Relaxed structures: Fd-3m CoAl2O4(100) on Fd-3m Si(110)

2 cells of CoAl2O4(100) on 3 of Si(110), with [011] along [001]; the film is strained by +1.0% and −4.8% in the plane and +2.1% along its normal. The learned potential PET-MAD placed the film on the substrate, for up to three pairs of terminations. DFT then relaxed up to 6 Å on each side of the interface, with the rest of the substrate held and the rest of the film rigid, and the same atoms of each slab alone.

The interface (36 Al, 18 Co, 6 H, 72 O and 72 Si atoms), relaxed in r2SCAN+rVV10:
204
Lattice="0 5.431 0 -11.5209 0 0 0 0 56" pbc="T T F"
H -11.513 2.223 6.642
H -7.673 2.223 6.642
H -3.832 2.223 6.642
H -9.589 4.58 6.642
H -5.749 4.58 6.642
H -1.909 4.58 6.642
Si -9.593 0.02 7.858
Si -5.753 0.02 7.858
Si -1.913 0.02 7.858
Si -11.513 1.355 7.859
Si -7.672 1.355 7.859
Si -3.832 1.355 7.859
Si -11.515 2.723 9.758
Si -7.675 2.723 9.758
Si -3.834 2.723 9.758
Si -9.594 4.077 9.757
Si -5.754 4.077 9.757
Si -1.914 4.077 9.757
Si -9.599 0.004 11.672
Si -5.758 0.004 11.672
Si -1.918 0.004 11.672
Si -11.517 1.359 11.671
Si -7.677 1.359 11.671
Si -3.836 1.359 11.671
Si -7.681 2.716 13.585
Si -3.84 2.716 13.585
Si 0 2.716 13.585
Si -9.601 4.073 13.585
Si -5.76 4.073 13.585
Si -1.92 4.073 13.585
Si -9.601 0 15.505
Si -5.76 0 15.505
Si -1.92 0 15.505
Si -7.681 1.358 15.505
Si -3.84 1.358 15.505
Si 0 1.358 15.505
Si -7.681 2.716 17.425
Si -3.84 2.716 17.425
Si 0 2.716 17.425
Si -9.601 4.073 17.425
Si -5.76 4.073 17.425
Si -1.92 4.073 17.425
Si -9.601 0 19.346
Si -5.76 0 19.346
Si -1.92 0 19.346
Si -7.681 1.358 19.346
Si -3.84 1.358 19.346
Si 0 1.358 19.346
Si -7.681 2.716 21.266
Si -3.84 2.716 21.266
Si 0 2.716 21.266
Si -9.601 4.073 21.266
Si -5.76 4.073 21.266
Si -1.92 4.073 21.266
Si -9.601 0 23.186
Si -5.76 0 23.186
Si -1.92 0 23.186
Si -7.681 1.358 23.186
Si -3.84 1.358 23.186
Si 0 1.358 23.186
Si -7.659 2.726 25.109
Si -3.817 2.698 25.144
Si -0.02 2.7 25.102
Si -9.589 4.043 25.062
Si -5.735 4.077 25.102
Si -1.931 4.085 25.158
Si -9.541 5.42 26.939
Si -5.739 0.057 26.978
Si -0.019 1.256 26.953
Si -7.655 1.418 27.071
Si -3.803 1.385 27.126
Si -1.938 5.33 27.19
Si -9.628 3.95 28.761
Si -11.447 2.536 28.873
Si -7.561 2.807 29.04
Si -5.716 4.27 28.961
Si -3.876 2.784 29.08
Si -1.82 3.968 29.224
O -10.058 5.022 29.987
Al -11.511 0.609 30.387
O -7.254 1.839 30.413
O -4.341 1.854 30.43
Al -5.779 0.745 30.479
O -1.574 1.21 30.858
Co -2.394 5.042 31.323
Co -9.204 4.899 31.667
O -10.935 0.564 32.134
O -5.783 0.861 32.269
Al -7.178 2.163 32.424
Al -4.354 2.176 32.395
Al -1.601 2.154 32.406
O -0.018 3.051 32.428
O -5.786 3.307 32.368
O -2.894 3.445 32.455
O -8.698 3.324 32.567
O -3.026 0.846 32.696
O -8.518 0.903 32.67
Al -10.075 2.064 32.684
Co -0.023 4.697 33.489
Co -5.735 4.801 33.523
O -1.629 2.123 34.34
O -7.343 2.148 34.396
O -4.169 2.183 34.365
Al -2.924 0.779 34.536
O -9.891 2.094 34.486
Al -2.893 3.509 34.521
Al -8.576 0.759 34.581
Al -8.609 3.477 34.59
O -9.913 4.823 34.679
O -7.325 4.833 34.706
O -4.178 4.847 34.721
O -1.58 4.844 34.671
Co -5.74 2.135 35.499
Co -0.055 2.125 35.503
O -8.637 0.649 36.471
O -2.876 0.649 36.471
O -8.612 3.601 36.47
O -2.852 3.601 36.47
Al -10.065 4.841 36.608
Al -7.185 4.841 36.609
Al -4.304 4.841 36.608
Al -1.425 4.841 36.609
O -11.517 0.649 36.747
O -5.757 0.649 36.747
O -11.492 3.602 36.748
O -5.731 3.602 36.748
Co -8.625 2.126 37.7
Co -2.864 2.126 37.7
O -10.213 4.829 38.515
O -4.452 4.829 38.515
O -7.038 4.853 38.516
O -1.278 4.853 38.516
Al -11.505 0.767 38.669
Al -5.745 0.767 38.669
Al -11.506 3.483 38.67
Al -5.746 3.483 38.67
O -10.212 2.114 38.822
O -7.039 2.137 38.823
O -4.452 2.114 38.822
O -1.278 2.137 38.823
Co -8.626 4.842 39.638
Co -2.866 4.842 39.638
O -11.492 0.886 40.59
O -5.732 0.886 40.59
O -11.517 3.364 40.591
O -5.757 3.364 40.591
Al -10.065 2.126 40.729
Al -7.184 2.126 40.728
Al -4.305 2.126 40.729
Al -1.424 2.126 40.728
O -8.611 0.887 40.868
O -2.851 0.887 40.868
O -8.637 3.364 40.867
O -2.877 3.364 40.867
Co -11.505 4.841 41.821
Co -5.745 4.841 41.821
O -9.918 2.137 42.636
O -7.333 2.114 42.635
O -4.158 2.137 42.636
O -1.572 2.114 42.635
Al -8.626 0.767 42.79
Al -2.865 0.767 42.79
Al -8.625 3.483 42.789
Al -2.864 3.483 42.789
O -7.332 4.829 42.943
O -1.571 4.829 42.943
O -9.919 4.853 42.943
O -4.159 4.853 42.943
Co -11.505 2.046 43.739
Co -5.745 2.046 43.739
O -8.62 0.649 44.722
O -2.859 0.649 44.722
O -8.618 3.597 44.727
O -2.857 3.597 44.727
Al -7.188 4.859 44.841
Al -1.428 4.859 44.841
O -5.765 3.595 44.88
O -0.004 3.595 44.88
Al -10.065 4.858 44.852
Al -4.305 4.858 44.852
O -11.514 0.612 45.002
O -5.754 0.612 45.002
Co -8.493 2.103 45.965
Co -2.733 2.103 45.965
Al -11.512 3.364 46.661
Al -5.752 3.364 46.661
O -10.217 4.743 46.74
O -4.457 4.743 46.74
O -7.032 4.748 46.867
O -1.272 4.748 46.867
O -10.174 2.147 47.039
O -4.414 2.147 47.039
O -6.919 2.075 47.062
O -1.159 2.075 47.062
Al -11.499 0.67 47.167
Al -5.739 0.67 47.167
Co -8.63 4.34 47.912
Co -2.869 4.34 47.912
Al -9.952 1.996 48.838
Al -4.191 1.996 48.838
O -10.982 0.665 48.917
O -5.221 0.665 48.917
O -9.033 3.285 49.362
O -3.273 3.285 49.362

The strained slab of Fd-3m CoAl2O4(100) alone (36 Al, 18 Co and 72 O atoms), relaxed in r2SCAN+rVV10:
126
Lattice="0 5.431 0 -11.5209 0 0 0 0 33.6" pbc="T T F"
O -10.201 4.84 7.21
O -4.441 4.84 7.21
O -7.239 0.695 7.796
O -1.478 0.695 7.796
Al -5.839 5.109 8.095
Al -0.078 5.109 8.095
Co -8.714 4.92 8.238
Co -2.954 4.92 8.237
O -5.848 3.336 9.203
O -0.087 3.336 9.204
Al -7.254 1.893 9.327
Al -1.494 1.893 9.327
O -8.661 3.279 9.487
O -2.9 3.279 9.487
O -11.388 0.832 9.579
O -5.627 0.832 9.579
Al -10.11 2.13 9.668
Al -4.35 2.13 9.668
O -8.75 0.826 9.769
O -2.99 0.826 9.769
Co -11.48 4.657 10.729
Co -5.72 4.657 10.729
O -7.344 2.11 11.395
O -1.584 2.11 11.395
O -9.918 2.18 11.507
O -4.158 2.18 11.506
Al -8.631 0.764 11.608
Al -2.87 0.764 11.608
Al -8.582 3.466 11.576
Al -2.822 3.466 11.576
O -9.887 4.812 11.781
O -7.33 4.82 11.757
O -4.127 4.812 11.78
O -1.569 4.82 11.757
Co -5.796 2.106 12.569
Co -0.036 2.106 12.569
O -8.618 0.624 13.536
O -2.858 0.624 13.536
O -8.594 3.577 13.535
O -2.833 3.577 13.535
Al -10.046 4.816 13.673
Al -7.167 4.816 13.674
Al -4.286 4.816 13.673
Al -1.406 4.816 13.674
O -11.499 0.624 13.812
O -5.739 0.624 13.812
O -11.473 3.577 13.813
O -5.713 3.577 13.813
Co -8.606 2.101 14.765
Co -2.846 2.101 14.765
O -10.195 4.805 15.58
O -7.02 4.828 15.58
O -4.434 4.805 15.58
O -1.259 4.828 15.58
Al -11.487 0.743 15.734
Al -5.726 0.743 15.734
Al -11.488 3.458 15.735
Al -5.727 3.458 15.735
O -10.194 2.089 15.887
O -7.021 2.112 15.888
O -4.433 2.089 15.887
O -1.26 2.112 15.888
Co -8.608 4.817 16.703
Co -2.848 4.817 16.703
O -11.474 0.861 17.655
O -5.713 0.861 17.655
O -11.499 3.34 17.656
O -5.738 3.34 17.656
Al -10.047 2.101 17.794
Al -7.166 2.101 17.793
Al -4.287 2.101 17.794
Al -1.406 2.101 17.793
O -8.593 0.862 17.933
O -2.833 0.862 17.933
O -8.619 3.34 17.932
O -2.858 3.34 17.932
Co -11.487 4.817 18.885
Co -5.726 4.817 18.885
O -9.9 2.113 19.7
O -7.314 2.089 19.7
O -4.14 2.113 19.7
O -1.554 2.089 19.7
Al -8.607 0.743 19.855
Al -2.847 0.743 19.855
Al -8.607 3.458 19.854
Al -2.846 3.458 19.854
O -9.901 4.828 20.008
O -7.314 4.804 20.007
O -4.14 4.828 20.008
O -1.553 4.804 20.007
Co -11.487 2.021 20.803
Co -5.726 2.021 20.803
O -8.601 0.624 21.787
O -2.841 0.624 21.787
O -8.6 3.572 21.792
O -2.839 3.572 21.792
O -11.507 3.57 21.944
O -5.747 3.57 21.944
Al -10.047 4.833 21.917
Al -7.17 4.834 21.905
Al -4.286 4.833 21.917
Al -1.41 4.834 21.905
O -11.496 0.587 22.067
O -5.736 0.587 22.067
Co -8.475 2.078 23.03
Co -2.714 2.078 23.03
Al -11.494 3.339 23.726
Al -5.733 3.339 23.726
O -10.199 4.718 23.805
O -4.439 4.718 23.805
O -7.014 4.723 23.931
O -1.254 4.723 23.931
O -10.156 2.122 24.104
O -6.901 2.05 24.127
O -4.395 2.122 24.104
O -1.141 2.05 24.127
Al -11.481 0.646 24.232
Al -5.72 0.646 24.232
Co -8.611 4.315 24.977
Co -2.851 4.315 24.977
Al -9.934 1.971 25.903
Al -4.173 1.971 25.903
O -10.963 0.64 25.982
O -5.203 0.64 25.982
O -9.015 3.26 26.427
O -3.255 3.26 26.427

The interface (36 Al, 18 Co, 6 H, 72 O and 72 Si atoms), relaxed in r2SCAN+rVV10:
204
Lattice="0 5.431 0 -11.5209 0 0 0 0 56" pbc="T T F"
H -11.513 2.223 6.686
H -7.673 2.223 6.686
H -3.832 2.223 6.686
H -9.589 4.58 6.686
H -5.749 4.58 6.686
H -1.909 4.58 6.686
Si -9.593 0.02 7.902
Si -5.753 0.02 7.902
Si -1.913 0.02 7.902
Si -11.513 1.355 7.903
Si -7.672 1.355 7.903
Si -3.832 1.355 7.903
Si -11.515 2.723 9.803
Si -7.675 2.723 9.803
Si -3.834 2.723 9.803
Si -9.594 4.077 9.801
Si -5.754 4.077 9.801
Si -1.914 4.077 9.801
Si -9.599 0.004 11.716
Si -5.758 0.004 11.716
Si -1.918 0.004 11.716
Si -11.517 1.359 11.715
Si -7.677 1.359 11.715
Si -3.836 1.359 11.715
Si -7.681 2.716 13.63
Si -3.84 2.716 13.63
Si 0 2.716 13.63
Si -9.601 4.073 13.63
Si -5.76 4.073 13.63
Si -1.92 4.073 13.63
Si -9.601 0 15.55
Si -5.76 0 15.55
Si -1.92 0 15.55
Si -7.681 1.358 15.55
Si -3.84 1.358 15.55
Si 0 1.358 15.55
Si -7.681 2.716 17.47
Si -3.84 2.716 17.47
Si 0 2.716 17.47
Si -9.601 4.073 17.47
Si -5.76 4.073 17.47
Si -1.92 4.073 17.47
Si -9.601 0 19.39
Si -5.76 0 19.39
Si -1.92 0 19.39
Si -7.681 1.358 19.39
Si -3.84 1.358 19.39
Si 0 1.358 19.39
Si -7.681 2.716 21.31
Si -3.84 2.716 21.31
Si 0 2.716 21.31
Si -9.601 4.073 21.31
Si -5.76 4.073 21.31
Si -1.92 4.073 21.31
Si -9.601 0 23.23
Si -5.76 0 23.23
Si -1.92 0 23.23
Si -7.681 1.358 23.23
Si -3.84 1.358 23.23
Si 0 1.358 23.23
Si -9.61 4.055 25.12
Si -1.912 4.054 25.119
Si -7.684 2.706 25.16
Si -3.838 2.705 25.16
Si 0 2.697 25.179
Si -5.761 4.065 25.161
Si -9.63 5.409 27.019
Si -1.893 5.406 27.018
Si -7.699 1.344 27.085
Si -3.825 1.341 27.084
Si -0.002 1.37 27.142
Si -5.763 5.426 27.078
Si -9.689 3.995 28.893
Si -1.837 3.994 28.894
Si -7.698 2.72 29.019
Si -3.828 2.717 29.017
Si -5.762 4.234 29.103
Si -0.002 2.552 29.239
O -6.971 5.115 30.141
O -4.554 5.112 30.142
O -9.763 5.181 30.146
O -1.763 5.179 30.147
Al -8.333 0.772 30.373
Al -3.193 0.771 30.373
Co -0.002 0.004 31.037
Co -5.763 5.373 31.568
O -8.601 1.34 32.141
O -2.927 1.339 32.141
O -8.657 3.734 32.418
O -2.872 3.734 32.418
O -0.004 1.36 32.542
Al -10.099 2.633 32.46
Al -1.429 2.634 32.46
O -0.003 3.871 32.502
O -5.765 1.464 32.633
Al -7.252 2.643 32.566
Al -4.276 2.641 32.566
O -5.763 3.822 32.647
Co -8.658 5.304 33.482
Co -2.87 5.304 33.482
O -10.255 2.584 34.344
O -1.272 2.585 34.345
O -7.054 2.592 34.427
O -4.474 2.59 34.427
Al -0.005 1.225 34.491
Al -0.002 3.966 34.485
Al -5.766 1.245 34.559
Al -5.762 3.959 34.559
O -10.231 5.314 34.66
O -7.057 5.318 34.663
O -4.471 5.322 34.663
O -1.296 5.31 34.66
Co -8.683 2.602 35.492
Co -2.845 2.601 35.492
O -5.776 1.123 36.445
O -0.016 1.123 36.445
O -11.512 4.076 36.444
O -5.752 4.076 36.444
Al -10.085 5.315 36.583
Al -7.204 5.315 36.582
Al -4.324 5.315 36.583
Al -1.444 5.315 36.582
O -8.657 1.123 36.721
O -2.896 1.123 36.721
O -8.631 4.076 36.721
O -2.87 4.076 36.721
Co -5.764 2.6 37.674
Co -0.004 2.6 37.674
O -9.938 5.327 38.489
O -7.352 5.304 38.489
O -4.178 5.327 38.489
O -1.592 5.304 38.489
Al -8.645 1.242 38.642
Al -2.884 1.242 38.642
Al -8.646 3.957 38.644
Al -2.885 3.957 38.644
O -9.939 2.611 38.796
O -7.352 2.588 38.796
O -4.178 2.611 38.796
O -1.591 2.588 38.796
Co -5.766 5.316 39.611
Co -0.005 5.316 39.611
O -8.632 1.36 40.564
O -2.871 1.36 40.564
O -8.656 3.839 40.565
O -2.896 3.839 40.565
Al -10.084 2.6 40.702
Al -7.205 2.6 40.703
Al -4.324 2.6 40.702
Al -1.444 2.6 40.703
O -11.511 1.361 40.842
O -5.751 1.361 40.842
O -5.776 3.839 40.841
O -0.016 3.839 40.841
Co -8.644 5.316 41.794
Co -2.884 5.316 41.794
O -10.232 2.588 42.609
O -7.058 2.612 42.609
O -4.472 2.588 42.609
O -1.297 2.612 42.609
Al -5.765 1.242 42.764
Al -0.005 1.242 42.764
Al -5.764 3.957 42.762
Al -0.004 3.957 42.762
O -10.232 5.303 42.916
O -7.059 5.327 42.916
O -4.471 5.303 42.916
O -1.298 5.327 42.916
Co -8.648 2.674 43.714
Co -2.887 2.674 43.714
O -11.511 1.13 44.686
O -5.751 1.13 44.686
O -5.769 4.068 44.699
O -0.009 4.068 44.699
Al -10.104 5.287 44.834
Al -7.21 5.322 44.807
Al -4.344 5.287 44.834
Al -1.449 5.322 44.807
O -8.709 1.134 44.866
O -2.949 1.134 44.866
O -8.653 4.11 44.977
O -2.892 4.11 44.977
Co -11.344 2.596 45.941
Co -5.584 2.596 45.941
O -7.356 0.004 46.64
O -1.596 0.004 46.64
Al -8.697 1.337 46.662
Al -2.937 1.337 46.662
O -9.929 5.382 46.891
O -4.169 5.382 46.891
O -7.311 2.538 46.983
O -1.55 2.538 46.983
O -9.786 2.692 47.1
O -4.025 2.692 47.1
Al -8.563 4.064 47.06
Al -2.803 4.064 47.06
Co -6 0.068 48.078
Co -0.24 0.068 48.078
Al -6.84 2.715 48.712
Al -1.079 2.715 48.712
O -7.599 4.226 48.804
O -1.839 4.226 48.804
O -6.006 1.43 49.336
O -0.246 1.43 49.336

The strained slab of Fd-3m CoAl2O4(100) alone (36 Al, 18 Co and 72 O atoms), relaxed in r2SCAN+rVV10:
126
Lattice="0 5.431 0 -11.5209 0 0 0 0 33.6" pbc="T T F"
O -7.307 0.182 7.207
O -1.545 5.013 7.208
O -10.165 1.133 7.845
O -4.404 4.066 7.843
Al -8.714 0.186 8.116
Al -2.952 5.012 8.116
Co -5.854 5.313 8.237
Co -0.093 5.316 8.238
O -2.968 1.327 9.163
O -8.73 3.87 9.164
Al -10.187 2.331 9.341
Al -4.427 2.868 9.339
O -5.781 1.527 9.486
O -0.02 3.672 9.488
O -8.523 1.35 9.604
O -2.764 3.846 9.604
Al -1.509 2.515 9.666
Al -7.27 2.683 9.665
O -0.198 1.22 9.782
O -5.958 3.978 9.782
Co -2.873 0.043 10.735
Co -8.633 5.154 10.735
O -10.263 2.562 11.391
O -4.502 2.635 11.39
O -7.07 2.613 11.518
O -1.31 2.585 11.519
Al -0.02 1.216 11.627
Al -5.762 1.28 11.564
Al -11.519 3.918 11.563
Al -5.777 3.981 11.627
O -10.251 5.276 11.756
O -7.052 5.346 11.794
O -1.292 5.278 11.794
O -4.491 5.357 11.757
Co -8.714 2.593 12.571
Co -2.954 2.605 12.571
O -5.776 1.122 13.541
O -0.015 1.122 13.541
O -11.511 4.074 13.54
O -5.751 4.074 13.54
Al -10.084 5.314 13.679
Al -7.204 5.314 13.678
Al -4.324 5.314 13.679
Al -1.443 5.314 13.678
O -8.656 1.122 13.817
O -2.896 1.122 13.817
O -8.63 4.075 13.818
O -2.87 4.075 13.818
Co -5.764 2.599 14.771
Co -0.003 2.599 14.771
O -9.938 5.326 15.586
O -7.352 5.302 15.585
O -4.177 5.326 15.586
O -1.591 5.302 15.585
Al -8.644 1.24 15.739
Al -2.884 1.24 15.739
Al -8.645 3.956 15.74
Al -2.885 3.956 15.74
O -9.938 2.61 15.893
O -7.351 2.587 15.893
O -4.178 2.61 15.893
O -1.591 2.587 15.893
Co -5.765 5.315 16.708
Co -0.005 5.315 16.708
O -8.631 1.359 17.66
O -2.871 1.359 17.66
O -8.656 3.837 17.661
O -2.896 3.837 17.661
Al -10.084 2.598 17.799
Al -7.204 2.599 17.799
Al -4.324 2.598 17.799
Al -1.444 2.599 17.799
O -11.511 1.359 17.938
O -5.75 1.359 17.938
O -5.776 3.837 17.937
O -0.015 3.837 17.937
Co -8.644 5.314 18.891
Co -2.883 5.314 18.891
O -10.232 2.587 19.706
O -7.057 2.61 19.706
O -4.472 2.587 19.706
O -1.297 2.61 19.706
Al -5.765 1.24 19.86
Al -0.004 1.24 19.86
Al -5.764 3.956 19.859
Al -0.003 3.956 19.859
O -10.231 5.302 20.013
O -7.058 5.326 20.013
O -4.471 5.302 20.013
O -1.298 5.326 20.013
Co -8.647 2.672 20.811
Co -2.887 2.672 20.811
O -11.511 1.128 21.782
O -5.75 1.128 21.782
O -5.769 4.067 21.796
O -0.008 4.067 21.796
Al -10.104 5.286 21.931
Al -7.209 5.321 21.903
Al -4.343 5.286 21.931
Al -1.449 5.321 21.903
O -8.709 1.133 21.963
O -2.948 1.133 21.963
O -8.652 4.109 22.074
O -2.892 4.109 22.074
Co -11.344 2.595 23.038
Co -5.583 2.595 23.038
O -7.356 0.003 23.736
O -1.595 0.003 23.736
Al -8.696 1.335 23.759
Al -2.936 1.335 23.759
O -9.929 5.381 23.987
O -4.168 5.381 23.987
O -7.31 2.537 24.08
O -1.55 2.537 24.08
O -9.785 2.69 24.197
O -4.025 2.69 24.197
Al -8.563 4.063 24.157
Al -2.802 4.063 24.157
Co -6 0.067 25.174
Co -0.239 0.067 25.174
Al -6.839 2.713 25.809
Al -1.079 2.713 25.809
O -7.599 4.225 25.901
O -1.838 4.225 25.901
O -6.006 1.429 26.432
O -0.245 1.429 26.432
